Relaxed crystal structures

K3Cu3Nb2Se8 (C2/c), relaxed in r2SCAN+rVV10:
{"group": "C2/c", "cell": {"a": 24.045, "b": 5.671, "c": 14.85, "beta": 122.08}, "sites": [["K", "4a", 0, 0, 0], ["K", "8f", 0.186, 0.4771, 0.0885], ["Cu", "4e", 0, 0.7375, 0.25], ["Cu", "8f", 0.1237, 0.2313, 0.2802], ["Nb", "8f", 0.1267, 0.2693, 0.7807], ["Se", "8f", 0.0339, 0.4882, 0.1541], ["Se", "8f", 0.0929, 0.0255, 0.8787], ["Se", "8f", 0.1594, 0.0154, 0.6861], ["Se", "8f", 0.2163, 0.4788, 0.3974]]}

Cs3Cu3Nb2Te8 (C2/c), relaxed in r2SCAN+rVV10:
{"group": "C2/c", "cell": {"a": 25.399, "b": 6.014, "c": 17.163, "beta": 122.98}, "sites": [["Cs", "4a", 0, 0, 0], ["Cs", "8f", 0.1642, 0.4959, 0.0641], ["Cu", "4e", 0, 0.7502, 0.25], ["Cu", "8f", 0.1266, 0.2454, 0.2843], ["Nb", "8f", 0.1284, 0.2551, 0.7854], ["Te", "8f", 0.0335, 0.4942, 0.1613], ["Te", "8f", 0.0919, 0.003, 0.8736], ["Te", "8f", 0.1698, -0.0009, 0.7065], ["Te", "8f", 0.2206, 0.4907, 0.4016]]}

CsCu2NbTe4 (Ama2), relaxed in r2SCAN+rVV10:
{"group": "Ama2", "cell": {"a": 8.192, "b": 20.815, "c": 6.001}, "sites": [["Cs", "4b", 0.25, 0.814, 0.745], ["Cu", "4a", 0, 0, 0.0004], ["Cu", "4b", 0.25, 0.1016, 0.4919], ["Nb", "4b", 0.25, 0.1026, -0.0079], ["Te", "8c", -0.0107, 0.1021, 0.2472], ["Te", "4b", 0.25, -0.0012, 0.7346], ["Te", "4b", 0.25, 0.2045, 0.7361]]}

CsCu2NbTe4 (Pma2), relaxed in r2SCAN+rVV10:
{"group": "Pma2", "cell": {"a": 16.024, "b": 5.946, "c": 5.945}, "sites": [["Cs", "2c", 0.25, 0.2444, 0.75], ["Nb", "2a", 0, 0, -0.0056], ["Cu", "2a", 0, 0, 0.4948], ["Cu", "2b", 0, 0.5, -0.0072], ["Te", "4d", 0.0946, 0.2565, 0.2487], ["Te", "4d", 0.0953, 0.7456, 0.7378]]}

Cu2InNbSe4 (Ama2), relaxed in r2SCAN:
{"group": "Ama2", "cell": {"a": 7.708, "b": 19.233, "c": 5.694}, "sites": [["In", "4b", 0.25, 0.8204, 0.75], ["Cu", "4a", 0, 0, -0.1072], ["Cu", "4b", 0.25, 0.1069, 0.3817], ["Nb", "4b", 0.25, 0.1082, -0.1199], ["Se", "8c", -0.0065, 0.1048, 0.1296], ["Se", "4b", 0.25, 0.0034, 0.6318], ["Se", "4b", 0.25, 0.209, 0.6312]]}

Cu3NbTe2S2 (Cmm2), relaxed in r2SCAN:
{"group": "Cmm2", "cell": {"a": 7.963, "b": 8.291, "c": 5.693}, "sites": [["Nb", "2a", 0, 0, 0], ["Cu", "2a", 0, 0, 0.5129], ["Cu", "4c", 0.25, 0.25, -0.0203], ["Te", "4d", 0.2725, 0, 0.2635], ["S", "4e", 0, 0.2266, -0.2366]]}

Cu3NbTe2S2 (Cmm2), relaxed in r2SCAN+rVV10:
{"group": "Cmm2", "cell": {"a": 7.916, "b": 8.2, "c": 5.639}, "sites": [["Nb", "2a", 0, 0, 0], ["Cu", "2a", 0, 0, 0.5116], ["Cu", "4c", 0.25, 0.25, -0.0217], ["Te", "4d", 0.2744, 0, 0.2658], ["S", "4e", 0, 0.2292, -0.2394]]}
